Relaxed structures from a DFT study of Y on Ru's site at the prismatic ⟨a⟩ edge dislocation in Ru (P63/mmc)

They can include metastable forms and reference structures, such as a clean host or a free molecule. Learned potentials proposed many of the starting structures, and made any amorphous part.

The defect in the dipole's cell (Ru647Y), relaxed in PBEsol with the first 430 atoms held:
648
Lattice="36.5623 0 0 1.2785 27.9945 0 0 0 8.4954" pbc="T T T"
Ru 24.765 1.202 0.001
Ru 27.54 1.221 0.001
Ru 21.99 1.262 0.001
Ru 30.333 1.317 0.001
Ru 19.19 1.385 0.001
Ru 33.139 1.44 0.001
Ru 16.396 1.511 0.001
Ru 13.59 1.647 0.001
Ru 35.95 1.571 0.001
Ru 10.767 1.772 0.001
Ru 26.142 3.534 0.001
Ru 20.654 3.629 0.001
Ru 23.401 3.554 0.001
Ru 28.887 3.576 0.001
Ru 17.89 3.741 0.001
Ru 31.65 3.666 0.001
Ru 34.426 3.784 0.001
Ru 0.657 3.914 0.001
Ru 15.121 3.865 0.001
Ru 12.313 3.998 0.001
Ru 3.474 4.056 0.001
Ru 9.509 4.143 0.001
Ru 6.395 4.243 0.001
Ru 22.066 5.915 0.001
Ru 24.777 5.869 0.001
Ru 27.488 5.876 0.001
Ru 30.207 5.932 0.001
Ru 19.352 6 0.001
Ru 32.933 6.026 0.001
Ru 16.627 6.112 0.001
Ru 35.669 6.143 0.001
Ru 13.882 6.231 0.001
Ru 1.887 6.271 0.001
Ru 4.671 6.44 0
Ru 8.126 6.424 0.002
Ru 11.076 6.373 0.001
Ru 23.445 8.224 0.001
Ru 26.122 8.202 0.002
Ru 28.802 8.229 0.001
Ru 20.774 8.295 0.001
Ru 31.477 8.304 0.001
Ru 18.115 8.397 0.001
Ru 34.137 8.417 0.001
Ru 15.479 8.521 0.001
Ru 36.764 8.554 0.001
Ru 2.775 8.739 0.001
Ru 12.884 8.674 0.001
Ru 5.314 8.927 0
Ru 10.343 8.872 0.001
Ru 7.816 8.973 0
Ru 24.787 10.545 0.002
Ru 27.44 10.544 0.001
Ru 22.142 10.601 0.001
Ru 30.089 10.6 0.002
Ru 19.509 10.702 0.001
Ru 32.725 10.705 0.001
Ru 16.89 10.828 0.001
Ru 35.343 10.842 0.001
Ru 1.378 11.002 0.001
Ru 14.286 10.968 0.001
Ru 11.699 11.111 0
Ru 23.478 12.915 0.002
Ru 26.106 12.871 0.002
Ru 28.738 12.902 0.002
Ru 20.863 13.015 0.002
Ru 31.356 13.002 0.001
Ru 18.256 13.143 0.001
Ru 33.964 13.14 0.001
Ru 15.657 13.281 0.001
Ru 24.801 15.219 0.002
Ru 27.408 15.195 0.002
Ru 22.201 15.318 0.001
Ru 30.01 15.296 0.002
Ru 32.605 15.429 0.001
Ru 19.609 15.453 0.001
Ru 17.01 15.596 0.001
Ru 26.113 17.502 0.002
Ru 23.556 17.621 0.002
Ru 28.656 17.57 0.002
Ru 31.23 17.734 0.002
Ru 20.979 17.776 0.001
Ru 18.384 17.911 0.001
Ru 24.909 19.923 0.001
Ru 22.401 20.035 0.002
Ru 27.337 19.977 0.003
Ru 29.827 19.96 0.001
Ru 19.825 20.2 0.001
Ru 32.367 20.16 0.001
Ru 17.189 20.329 0.001
Ru 24.338 22.386 0.001
Ru 27.632 22.355 0.001
Ru 30.596 22.431 0.001
Ru 21.509 22.469 0.001
Ru 18.721 22.591 0.001
Ru 26.011 24.479 0.002
Ru 28.972 24.601 0.001
Ru 23.066 24.681 0.001
Ru 20.261 24.809 0.001
Ru 31.834 24.757 0.001
Ru 17.467 24.945 0.001
Ru 24.633 26.893 0.001
Ru 27.444 26.863 0.001
Ru 21.782 27.03 0.001
Ru 30.282 26.962 0.001
Ru 33.114 27.098 0.001
Ru 18.981 27.157 0.001
Ru 16.175 27.292 0.001
Ru 26.152 0.435 2.125
Ru 23.372 0.461 2.125
Ru 28.958 0.516 2.125
Ru 20.559 0.578 2.125
Ru 31.766 0.639 2.125
Ru 17.763 0.703 2.125
Ru 14.957 0.839 2.125
Ru 34.579 0.771 2.125
Ru 12.157 0.965 2.125
Ru 22.014 2.82 2.125
Ru 24.768 2.768 2.125
Ru 27.522 2.782 2.125
Ru 19.245 2.928 2.125
Ru 30.288 2.863 2.125
Ru 16.472 3.05 2.125
Ru 33.07 2.978 2.125
Ru 35.86 3.106 2.125
Ru 2.108 3.243 2.125
Ru 13.678 3.187 2.125
Ru 10.872 3.315 2.124
Ru 4.968 3.399 2.125
Ru 7.934 3.515 2.124
Ru 23.413 5.112 2.125
Ru 26.134 5.093 2.125
Ru 28.861 5.13 2.125
Ru 20.689 5.183 2.125
Ru 31.595 5.213 2.125
Ru 17.957 5.288 2.125
Ru 34.339 5.323 2.125
Ru 0.541 5.446 2.125
Ru 15.217 5.404 2.125
Ru 12.43 5.527 2.125
Ru 3.346 5.568 2.125
Ru 6.318 5.638 2.125
Ru 9.603 5.611 2.124
Ru 24.779 7.427 2.125
Ru 27.469 7.432 2.125
Ru 22.092 7.472 2.125
Ru 30.161 7.484 2.125
Ru 19.414 7.556 2.125
Ru 32.845 7.577 2.125
Ru 16.748 7.666 2.125
Ru 35.508 7.695 2.125
Ru 1.57 7.84 2.125
Ru 14.112 7.795 2.125
Ru 4.108 8.04 2.125
Ru 6.596 8.019 2.122
Ru 11.534 7.96 2.124
Ru 9.025 8.075 2.125
Ru 23.453 9.779 2.125
Ru 26.115 9.755 2.125
Ru 28.778 9.782 2.125
Ru 20.803 9.855 2.125
Ru 31.433 9.858 2.125
Ru 18.169 9.961 2.125
Ru 34.069 9.974 2.125
Ru 15.552 10.085 2.125
Ru 36.681 10.11 2.125
Ru 12.957 10.219 2.124
Ru 2.706 10.267 2.124
Ru 10.38 10.374 2.124
Ru 24.786 12.099 2.125
Ru 27.429 12.095 2.126
Ru 22.152 12.162 2.125
Ru 30.068 12.155 2.125
Ru 19.533 12.269 2.125
Ru 32.691 12.267 2.125
Ru 16.926 12.399 2.125
Ru 35.298 12.409 2.125
Ru 14.328 12.541 2.125
Ru 26.103 14.41 2.126
Ru 28.726 14.444 2.126
Ru 23.483 14.462 2.125
Ru 20.877 14.573 2.125
Ru 31.336 14.554 2.125
Ru 18.28 14.714 2.125
Ru 33.936 14.703 2.125
Ru 15.679 14.852 2.125
Ru 27.396 16.73 2.126
Ru 24.816 16.764 2.125
Ru 29.973 16.85 2.126
Ru 22.238 16.884 2.125
Ru 19.65 17.027 2.125
Ru 32.559 16.998 2.125
Ru 17.046 17.167 2.125
Ru 26.119 19.024 2.126
Ru 23.592 19.123 2.125
Ru 28.622 19.073 2.126
Ru 21.052 19.321 2.125
Ru 31.161 19.262 2.125
Ru 18.457 19.474 2.125
Ru 22.864 21.622 2.125
Ru 25.816 21.575 2.124
Ru 29.276 21.558 2.126
Ru 32.054 21.729 2.125
Ru 20.056 21.765 2.125
Ru 17.312 21.883 2.125
Ru 27.551 23.753 2.124
Ru 24.431 23.853 2.125
Ru 30.466 23.945 2.125
Ru 21.627 23.997 2.125
Ru 18.818 24.131 2.125
Ru 26.044 26.086 2.125
Ru 23.173 26.223 2.125
Ru 28.871 26.155 2.125
Ru 20.35 26.348 2.125
Ru 31.738 26.294 2.125
Ru 17.544 26.485 2.125
Ru 24.765 1.202 4.249
Ru 27.54 1.221 4.249
Ru 21.99 1.262 4.249
Ru 30.333 1.317 4.249
Ru 19.19 1.385 4.249
Ru 33.139 1.44 4.249
Ru 16.396 1.511 4.249
Ru 13.59 1.647 4.249
Ru 35.95 1.571 4.249
Ru 10.767 1.772 4.249
Ru 26.142 3.534 4.249
Ru 20.654 3.629 4.249
Ru 23.401 3.554 4.249
Ru 28.887 3.576 4.249
Ru 17.89 3.741 4.249
Ru 31.65 3.666 4.249
Ru 34.426 3.784 4.249
Ru 0.657 3.914 4.249
Ru 15.121 3.864 4.249
Ru 12.313 3.998 4.249
Ru 3.474 4.056 4.248
Ru 9.509 4.143 4.249
Ru 6.395 4.243 4.249
Ru 22.066 5.915 4.249
Ru 24.777 5.869 4.249
Ru 27.488 5.876 4.249
Ru 30.207 5.932 4.249
Ru 19.352 6 4.249
Ru 32.933 6.026 4.249
Ru 16.627 6.112 4.249
Ru 35.669 6.143 4.249
Ru 13.882 6.231 4.248
Ru 1.887 6.271 4.248
Ru 4.671 6.439 4.248
Ru 8.126 6.424 4.25
Ru 11.076 6.373 4.249
Ru 23.445 8.224 4.249
Ru 26.122 8.202 4.249
Ru 28.802 8.229 4.249
Ru 20.774 8.295 4.249
Ru 31.477 8.304 4.249
Ru 18.115 8.397 4.249
Ru 34.137 8.417 4.249
Ru 15.479 8.521 4.249
Ru 36.764 8.554 4.249
Ru 2.775 8.739 4.248
Ru 12.884 8.674 4.248
Ru 5.314 8.927 4.248
Ru 10.343 8.872 4.249
Ru 7.816 8.973 4.247
Ru 24.787 10.545 4.249
Ru 27.44 10.544 4.249
Ru 22.142 10.601 4.249
Ru 30.089 10.6 4.249
Ru 19.509 10.702 4.249
Ru 32.725 10.705 4.249
Ru 16.89 10.828 4.249
Ru 35.343 10.842 4.249
Ru 1.378 11.002 4.248
Ru 14.286 10.968 4.249
Ru 11.699 11.111 4.248
Ru 23.478 12.915 4.249
Ru 26.106 12.871 4.249
Ru 28.738 12.902 4.249
Ru 20.863 13.015 4.249
Ru 31.356 13.002 4.249
Ru 18.256 13.143 4.249
Ru 33.964 13.14 4.249
Ru 15.657 13.281 4.249
Ru 24.801 15.219 4.25
Ru 27.408 15.195 4.249
Ru 22.201 15.318 4.249
Ru 30.01 15.296 4.249
Ru 32.605 15.429 4.249
Ru 19.609 15.453 4.249
Ru 17.01 15.596 4.249
Ru 26.113 17.502 4.25
Ru 23.556 17.621 4.249
Ru 28.656 17.57 4.25
Ru 31.23 17.734 4.249
Ru 20.979 17.776 4.249
Ru 18.384 17.911 4.249
Ru 24.909 19.923 4.249
Ru 22.401 20.035 4.249
Ru 29.827 19.96 4.249
Ru 19.825 20.2 4.249
Ru 32.367 20.16 4.249
Ru 17.189 20.329 4.249
Ru 24.338 22.386 4.249
Ru 27.632 22.355 4.248
Ru 30.596 22.431 4.249
Ru 21.509 22.469 4.249
Ru 18.721 22.591 4.249
Ru 26.011 24.479 4.25
Ru 28.972 24.601 4.249
Ru 23.066 24.681 4.249
Ru 20.261 24.809 4.249
Ru 31.834 24.757 4.249
Ru 17.467 24.945 4.249
Ru 24.633 26.893 4.249
Ru 27.444 26.863 4.249
Ru 21.782 27.03 4.249
Ru 30.282 26.962 4.249
Ru 33.114 27.098 4.249
Ru 18.981 27.157 4.249
Ru 16.175 27.292 4.249
Ru 27.337 19.977 4.251
Ru 26.152 0.435 6.373
Ru 23.372 0.461 6.373
Ru 28.958 0.516 6.373
Ru 20.559 0.578 6.373
Ru 31.766 0.639 6.373
Ru 17.763 0.703 6.373
Ru 14.957 0.839 6.372
Ru 34.579 0.771 6.373
Ru 12.157 0.965 6.373
Ru 22.014 2.82 6.373
Ru 24.768 2.768 6.373
Ru 27.522 2.782 6.373
Ru 19.245 2.928 6.373
Ru 30.288 2.863 6.373
Ru 16.472 3.05 6.373
Ru 33.07 2.978 6.373
Ru 35.86 3.106 6.372
Ru 2.108 3.243 6.372
Ru 13.678 3.187 6.373
Ru 10.872 3.315 6.372
Ru 4.968 3.399 6.372
Ru 7.934 3.515 6.372
Ru 23.413 5.112 6.373
Ru 26.134 5.093 6.373
Ru 28.861 5.13 6.373
Ru 20.689 5.183 6.373
Ru 31.595 5.213 6.373
Ru 17.957 5.288 6.373
Ru 34.339 5.323 6.372
Ru 0.541 5.446 6.372
Ru 15.217 5.404 6.373
Ru 12.43 5.527 6.373
Ru 3.346 5.568 6.373
Ru 6.318 5.638 6.373
Ru 9.602 5.611 6.372
Ru 24.779 7.427 6.373
Ru 27.469 7.432 6.373
Ru 22.092 7.472 6.373
Ru 30.161 7.484 6.373
Ru 19.414 7.556 6.373
Ru 32.845 7.577 6.372
Ru 16.748 7.666 6.373
Ru 35.508 7.695 6.373
Ru 1.57 7.84 6.373
Ru 14.112 7.795 6.372
Ru 4.108 8.04 6.372
Ru 6.596 8.019 6.37
Ru 11.534 7.96 6.372
Ru 9.025 8.075 6.372
Ru 23.453 9.779 6.373
Ru 26.115 9.755 6.373
Ru 28.778 9.782 6.373
Ru 20.803 9.855 6.373
Ru 31.433 9.858 6.373
Ru 18.169 9.961 6.373
Ru 34.069 9.974 6.373
Ru 15.552 10.085 6.372
Ru 36.681 10.11 6.372
Ru 12.957 10.219 6.372
Ru 2.706 10.267 6.372
Ru 10.38 10.374 6.372
Ru 24.786 12.099 6.373
Ru 27.429 12.095 6.373
Ru 22.152 12.162 6.373
Ru 30.068 12.155 6.373
Ru 19.533 12.269 6.373
Ru 32.691 12.267 6.373
Ru 16.926 12.399 6.372
Ru 35.298 12.409 6.372
Ru 14.328 12.541 6.372
Ru 26.103 14.41 6.373
Ru 28.726 14.444 6.373
Ru 23.483 14.462 6.373
Ru 20.877 14.573 6.373
Ru 31.336 14.554 6.373
Ru 18.28 14.714 6.372
Ru 33.936 14.703 6.373
Ru 15.679 14.852 6.372
Ru 27.396 16.73 6.373
Ru 24.816 16.764 6.373
Ru 29.973 16.85 6.373
Ru 22.238 16.884 6.373
Ru 19.65 17.027 6.373
Ru 32.559 16.998 6.373
Ru 17.046 17.167 6.372
Ru 26.119 19.024 6.374
Ru 23.592 19.123 6.373
Ru 28.622 19.073 6.373
Ru 21.052 19.321 6.373
Ru 31.161 19.262 6.373
Ru 18.457 19.474 6.373
Ru 22.864 21.622 6.372
Ru 25.816 21.575 6.371
Ru 29.276 21.558 6.373
Ru 32.054 21.729 6.372
Ru 20.056 21.765 6.373
Ru 17.312 21.883 6.372
Ru 27.551 23.753 6.372
Ru 24.431 23.853 6.372
Ru 30.466 23.945 6.373
Ru 21.627 23.997 6.372
Ru 18.818 24.131 6.372
Ru 26.044 26.086 6.373
Ru 23.173 26.223 6.373
Ru 28.871 26.155 6.373
Ru 20.35 26.348 6.372
Ru 31.738 26.294 6.373
Ru 17.544 26.485 6.372
Ru 2.2 1.709 0.001
Ru 5.069 1.848 0.001
Ru 7.9 1.913 0.001
Ru 3.964 11.148 0
Ru 9.12 11.229 0
Ru 6.54 11.264 0
Ru 36.561 13.294 0.001
Ru 2.598 13.44 0.001
Ru 13.061 13.419 0.001
Ru 5.21 13.547 0
Ru 10.456 13.528 0.001
Ru 7.835 13.58 0
Ru 35.198 15.588 0.001
Ru 1.242 15.727 0.001
Ru 14.406 15.723 0.001
Ru 3.863 15.828 0.001
Ru 11.788 15.829 0.001
Ru 6.507 15.897 0.001
Ru 9.157 15.882 0.001
Ru 33.814 17.889 0.001
Ru 15.771 18.033 0.001
Ru 36.425 18.023 0.001
Ru 2.495 18.133 0.001
Ru 13.138 18.138 0.001
Ru 5.158 18.178 0
Ru 7.824 18.204 0.001
Ru 10.494 18.21 0.001
Ru 34.985 20.304 0.001
Ru 1.076 20.424 0.001
Ru 14.53 20.439 0.001
Ru 3.743 20.53 0.001
Ru 11.862 20.525 0.001
Ru 6.468 20.566 0
Ru 9.192 20.587 0
Ru 33.397 22.554 0.001
Ru 15.984 22.708 0.001
Ru 36.154 22.679 0.001
Ru 2.339 22.788 0.001
Ru 13.258 22.815 0.001
Ru 5.036 22.888 0
Ru 7.845 22.926 0
Ru 10.53 22.886 0.001
Ru 34.638 24.895 0.001
Ru 37.425 25.024 0.001
Ru 3.637 25.15 0.001
Ru 14.697 25.068 0.001
Ru 6.417 25.228 0.001
Ru 9.184 25.244 0.001
Ru 11.932 25.179 0.001
Ru 35.922 27.229 0.001
Ru 2.166 27.366 0.001
Ru 13.382 27.419 0.001
Ru 4.981 27.488 0.001
Ru 10.573 27.54 0
Ru 7.787 27.568 0.001
Ru 5.09 19.738 2.048
Ru 7.862 19.765 2.047
Ru 6.45 22.185 2.041
Ru 0.823 0.905 2.125
Ru 3.659 1.043 2.123
Ru 6.497 1.141 2.123
Ru 9.31 1.105 2.125
Ru 5.28 10.427 2.123
Ru 7.823 10.493 2.124
Ru 1.33 12.568 2.125
Ru 3.926 12.702 2.124
Ru 11.736 12.675 2.124
Ru 6.529 12.798 2.124
Ru 9.136 12.774 2.124
Ru 36.53 14.855 2.124
Ru 2.573 14.986 2.125
Ru 13.077 14.976 2.123
Ru 5.196 15.088 2.123
Ru 7.832 15.118 2.123
Ru 10.465 15.069 2.125
Ru 35.151 17.154 2.124
Ru 1.203 17.288 2.125
Ru 14.432 17.29 2.123
Ru 3.838 17.383 2.116
Ru 9.16 17.436 2.116
Ru 11.803 17.388 2.125
Ru 6.497 17.462 2.128
Ru 33.731 19.445 2.125
Ru 15.825 19.598 2.125
Ru 36.35 19.579 2.125
Ru 2.441 19.691 2.116
Ru 13.176 19.696 2.125
Ru 10.513 19.768 2.116
Ru 34.83 21.855 2.124
Ru 14.589 21.994 2.124
Ru 37.559 21.975 2.124
Ru 3.739 22.061 2.128
Ru 9.153 22.122 2.128
Ru 11.881 22.083 2.123
Ru 33.282 24.086 2.125
Ru 36.07 24.217 2.125
Ru 2.282 24.337 2.123
Ru 16.051 24.255 2.125
Ru 5.039 24.442 2.114
Ru 10.545 24.447 2.123
Ru 13.29 24.368 2.125
Ru 7.808 24.484 2.114
Ru 34.55 26.429 2.125
Ru 14.751 26.611 2.124
Ru 37.361 26.56 2.125
Ru 3.598 26.695 2.124
Ru 11.951 26.735 2.125
Ru 6.4 26.787 2.125
Ru 9.18 26.809 2.124
Ru 2.202 1.708 4.248
Ru 5.07 1.847 4.248
Ru 7.897 1.912 4.248
Ru 3.964 11.149 4.248
Ru 9.12 11.23 4.248
Ru 6.541 11.265 4.248
Ru 36.561 13.296 4.249
Ru 2.599 13.441 4.248
Ru 13.06 13.421 4.248
Ru 5.209 13.544 4.248
Ru 10.455 13.529 4.248
Ru 7.836 13.577 4.248
Ru 35.198 15.588 4.249
Ru 1.238 15.721 4.248
Ru 14.406 15.724 4.248
Ru 3.861 15.838 4.248
Ru 11.792 15.823 4.248
Ru 6.508 15.895 4.248
Ru 9.159 15.892 4.248
Ru 33.815 17.888 4.249
Ru 15.77 18.033 4.249
Ru 36.42 18.019 4.248
Ru 2.496 18.138 4.248
Ru 5.122 18.14 4.248
Ru 13.144 18.135 4.248
Ru 7.86 18.166 4.248
Ru 10.491 18.214 4.248
Ru 34.987 20.304 4.249
Ru 1.083 20.417 4.249
Ru 14.529 20.439 4.248
Ru 3.689 20.512 4.248
Ru 11.856 20.518 4.249
Y 6.471 20.586 4.248
Ru 9.249 20.57 4.248
Ru 33.399 22.553 4.249
Ru 15.982 22.707 4.249
Ru 36.149 22.679 4.249
Ru 2.339 22.79 4.248
Ru 13.262 22.814 4.248
Ru 5.019 22.945 4.248
Ru 10.53 22.888 4.248
Ru 7.861 22.986 4.248
Ru 34.64 24.895 4.249
Ru 37.42 25.026 4.249
Ru 14.696 25.068 4.249
Ru 3.649 25.151 4.248
Ru 6.416 25.221 4.248
Ru 9.172 25.244 4.248
Ru 11.935 25.181 4.248
Ru 35.923 27.23 4.249
Ru 2.169 27.364 4.249
Ru 13.381 27.418 4.249
Ru 4.977 27.495 4.248
Ru 10.572 27.538 4.248
Ru 7.791 27.575 4.248
Ru 0.824 0.905 6.372
Ru 3.659 1.043 6.373
Ru 6.497 1.141 6.373
Ru 9.31 1.105 6.372
Ru 5.28 10.427 6.372
Ru 7.823 10.493 6.372
Ru 1.33 12.568 6.372
Ru 3.926 12.701 6.372
Ru 11.736 12.675 6.372
Ru 6.529 12.798 6.371
Ru 9.136 12.774 6.372
Ru 36.53 14.855 6.374
Ru 2.573 14.985 6.372
Ru 13.077 14.976 6.373
Ru 5.197 15.088 6.373
Ru 7.832 15.118 6.374
Ru 10.465 15.069 6.372
Ru 35.152 17.154 6.374
Ru 1.204 17.287 6.372
Ru 14.432 17.29 6.374
Ru 3.838 17.383 6.38
Ru 9.16 17.435 6.38
Ru 11.803 17.388 6.372
Ru 6.497 17.462 6.368
Ru 33.731 19.445 6.373
Ru 15.825 19.598 6.372
Ru 36.35 19.579 6.372
Ru 2.441 19.691 6.381
Ru 5.09 19.738 6.448
Ru 13.176 19.696 6.372
Ru 7.863 19.764 6.449
Ru 10.513 19.768 6.381
Ru 34.83 21.855 6.373
Ru 14.589 21.994 6.373
Ru 37.56 21.975 6.373
Ru 3.739 22.06 6.368
Ru 9.153 22.122 6.368
Ru 11.881 22.083 6.373
Ru 33.282 24.086 6.373
Ru 36.07 24.217 6.372
Ru 2.282 24.337 6.374
Ru 16.051 24.255 6.373
Ru 5.039 24.442 6.382
Ru 10.545 24.447 6.373
Ru 13.29 24.368 6.372
Ru 7.808 24.484 6.382
Ru 34.55 26.429 6.373
Ru 14.751 26.611 6.373
Ru 37.361 26.56 6.372
Ru 3.598 26.695 6.373
Ru 11.951 26.735 6.372
Ru 6.4 26.788 6.371
Ru 9.18 26.808 6.372
Ru 6.45 22.185 6.454

The defect in the perfect supercell (Ru255Y), relaxed in PBEsol with the first 38 atoms held:
256
Lattice="21.528 0 0 10.764 18.6438 0 0 0 8.4954" pbc="T T T"
Ru 10.762 1.553 0
Ru 10.762 6.214 0
Ru 9.417 8.544 0
Ru 12.108 8.544 0
Ru 16.144 10.874 0
Ru 26.908 10.874 0
Ru 20.181 13.205 0
Ru 22.872 13.205 0
Ru 21.526 15.535 0
Ru 10.766 3.108 2.124
Ru 10.766 7.769 2.124
Ru 6.729 10.1 2.124
Ru 14.802 10.1 2.124
Ru 18.839 12.43 2.124
Ru 21.53 12.43 2.124
Ru 24.221 12.43 2.124
Ru 20.184 14.761 2.124
Ru 22.875 14.761 2.124
Ru 21.53 17.091 2.124
Ru 10.762 1.553 4.248
Ru 10.762 6.214 4.248
Ru 9.417 8.544 4.248
Ru 12.108 8.544 4.248
Ru 16.144 10.874 4.248
Ru 26.908 10.874 4.248
Ru 20.181 13.205 4.248
Ru 22.872 13.205 4.248
Ru 21.526 15.535 4.248
Ru 10.766 3.108 6.372
Ru 10.766 7.769 6.372
Ru 6.729 10.1 6.372
Ru 14.802 10.1 6.372
Ru 18.839 12.43 6.372
Ru 21.53 12.43 6.372
Ru 24.221 12.43 6.372
Ru 20.184 14.761 6.372
Ru 22.875 14.761 6.372
Ru 21.53 17.091 6.372
Ru 5.39 1.546 0
Ru 16.134 1.546 0.001
Ru 2.78 1.555 0
Ru 8.078 1.554 0
Ru 13.446 1.553 0
Ru 4.041 3.887 0
Ru 6.736 3.886 0
Ru 9.417 3.884 0
Ru 12.107 3.883 0
Ru 14.789 3.885 0
Ru 17.483 3.886 0.001
Ru 20.133 3.962 0
Ru 22.92 3.96 0
Ru 5.388 6.221 0
Ru 8.073 6.215 0
Ru 13.451 6.214 0
Ru 16.137 6.219 0
Ru 18.834 6.226 0
Ru 21.527 6.221 0
Ru 24.216 6.225 0
Ru 6.726 8.544 0
Ru 14.798 8.544 0
Ru 17.486 8.549 0
Ru 25.567 8.549 0
Ru 20.178 8.556 0
Ru 22.874 8.556 0
Ru 8.071 10.874 0
Ru 10.762 10.873 0
Ru 13.453 10.874 0
Ru 18.835 10.875 0
Ru 21.526 10.878 0
Ru 24.216 10.875 0
Ru 9.414 13.195 0
Ru 12.109 13.196 0
Ru 14.802 13.199 0
Ru 17.491 13.205 0
Ru 25.561 13.205 0
Ru 28.251 13.199 0
Ru 10.761 15.528 0
Ru 13.464 15.528 0
Ru 16.153 15.527 0
Ru 18.838 15.534 0
Ru 24.214 15.534 0
Ru 26.898 15.526 0
Ru 29.589 15.53 0.001
Ru 12.152 17.786 0
Ru 30.899 17.786 0
Ru 14.806 17.863 0
Ru 17.502 17.862 0
Ru 20.181 17.865 0
Ru 22.871 17.865 0
Ru 25.55 17.861 0
Ru 28.244 17.86 0
Ru 4.059 0.775 2.133
Ru 6.743 0.777 2.124
Ru 9.422 0.778 2.124
Ru 12.11 0.778 2.124
Ru 14.788 0.776 2.124
Ru 17.474 0.776 2.134
Ru 2.687 3.105 2.12
Ru 5.391 3.112 2.126
Ru 8.078 3.109 2.124
Ru 13.454 3.109 2.124
Ru 16.141 3.111 2.126
Ru 18.847 3.103 2.12
Ru 4.045 5.444 2.126
Ru 6.733 5.441 2.124
Ru 9.422 5.44 2.124
Ru 12.11 5.44 2.124
Ru 14.799 5.44 2.124
Ru 17.488 5.443 2.124
Ru 20.176 5.457 2.133
Ru 22.884 5.458 2.133
Ru 5.386 7.771 2.124
Ru 8.077 7.77 2.124
Ru 13.456 7.77 2.124
Ru 16.147 7.771 2.124
Ru 18.834 7.781 2.124
Ru 21.53 7.779 2.123
Ru 24.227 7.782 2.124
Ru 9.421 10.098 2.124
Ru 12.111 10.098 2.124
Ru 17.492 10.101 2.124
Ru 20.184 10.105 2.125
Ru 22.876 10.105 2.125
Ru 25.568 10.101 2.124
Ru 8.074 12.428 2.124
Ru 10.765 12.426 2.123
Ru 13.458 12.428 2.124
Ru 16.148 12.428 2.124
Ru 26.911 12.429 2.124
Ru 28.248 14.749 2.124
Ru 9.419 14.753 2.126
Ru 12.113 14.754 2.124
Ru 14.81 14.75 2.124
Ru 17.498 14.758 2.125
Ru 25.562 14.758 2.125
Ru 10.765 17.101 2.12
Ru 13.469 17.075 2.133
Ru 16.157 17.086 2.123
Ru 18.843 17.089 2.125
Ru 24.216 17.089 2.125
Ru 26.903 17.086 2.124
Ru 29.591 17.075 2.134
Ru 20.133 0.748 2.202
Ru 1.398 0.751 2.201
Ru 21.532 3.166 2.201
Ru 2.724 1.572 4.248
Ru 5.397 1.555 4.248
Ru 8.079 1.553 4.248
Ru 13.445 1.553 4.248
Ru 16.128 1.554 4.248
Ru 18.8 1.569 4.247
Ru 21.526 1.553 4.248
Ru 4.04 3.886 4.248
Ru 6.732 3.886 4.248
Ru 9.418 3.884 4.248
Ru 12.106 3.884 4.248
Ru 14.792 3.886 4.248
Ru 17.484 3.886 4.248
Ru 20.148 3.905 4.247
Ru 22.906 3.904 4.248
Ru 5.386 6.217 4.248
Ru 8.074 6.215 4.248
Ru 13.451 6.215 4.248
Ru 16.139 6.217 4.248
Ru 18.826 6.226 4.248
Ru 21.527 6.226 4.248
Ru 24.227 6.226 4.248
Ru 6.727 8.545 4.248
Ru 14.797 8.545 4.248
Ru 20.181 8.549 4.248
Ru 22.872 8.55 4.248
Ru 17.486 8.55 4.248
Ru 25.567 8.55 4.248
Ru 8.071 10.872 4.248
Ru 10.762 10.872 4.248
Ru 13.453 10.872 4.248
Ru 18.834 10.877 4.248
Ru 21.526 10.877 4.248
Ru 24.218 10.877 4.248
Ru 9.416 13.198 4.248
Ru 12.108 13.199 4.248
Ru 14.802 13.199 4.248
Ru 17.492 13.203 4.248
Ru 25.561 13.202 4.248
Ru 28.25 13.198 4.248
Ru 10.762 15.529 4.248
Ru 13.46 15.521 4.248
Ru 16.149 15.533 4.248
Ru 18.838 15.534 4.248
Ru 24.214 15.534 4.248
Ru 26.903 15.532 4.248
Ru 29.592 15.52 4.248
Ru 12.11 17.827 4.248
Ru 30.942 17.827 4.247
Ru 14.81 17.86 4.248
Ru 17.495 17.863 4.248
Ru 20.183 17.866 4.248
Ru 22.869 17.865 4.248
Ru 25.557 17.863 4.248
Ru 28.241 17.859 4.248
Ru 1.398 0.749 6.294
Ru 20.133 0.749 6.294
Ru 21.53 3.167 6.294
Ru 4.059 0.776 6.362
Ru 6.743 0.777 6.372
Ru 9.422 0.778 6.372
Ru 12.11 0.778 6.372
Ru 14.789 0.776 6.372
Ru 17.473 0.775 6.363
Ru 2.686 3.104 6.376
Ru 5.392 3.111 6.371
Ru 8.078 3.109 6.372
Ru 13.454 3.108 6.371
Ru 16.141 3.111 6.37
Ru 18.847 3.103 6.375
Ru 4.045 5.444 6.371
Ru 6.733 5.441 6.373
Ru 9.422 5.44 6.372
Ru 12.11 5.44 6.372
Ru 14.799 5.44 6.373
Ru 17.488 5.443 6.371
Ru 20.177 5.457 6.363
Ru 22.884 5.457 6.362
Ru 5.386 7.771 6.372
Ru 8.077 7.77 6.372
Ru 13.455 7.77 6.372
Ru 16.147 7.771 6.372
Ru 18.834 7.782 6.371
Ru 21.531 7.779 6.373
Ru 24.227 7.782 6.372
Ru 9.421 10.098 6.372
Ru 12.111 10.098 6.372
Ru 17.492 10.101 6.372
Ru 20.184 10.105 6.371
Ru 22.876 10.105 6.371
Ru 25.567 10.101 6.372
Ru 8.074 12.428 6.371
Ru 10.766 12.427 6.372
Ru 13.458 12.428 6.372
Ru 16.148 12.428 6.372
Ru 26.911 12.428 6.372
Ru 28.249 14.75 6.372
Ru 9.419 14.754 6.371
Ru 12.112 14.754 6.371
Ru 14.81 14.75 6.371
Ru 17.498 14.758 6.371
Ru 25.562 14.758 6.371
Ru 10.765 17.101 6.375
Ru 13.469 17.075 6.363
Ru 16.157 17.087 6.373
Ru 18.844 17.089 6.371
Ru 24.216 17.089 6.371
Ru 26.902 17.085 6.372
Ru 29.591 17.075 6.363
Ru 18.743 1.553 8.495
Y 21.525 1.552 8.494
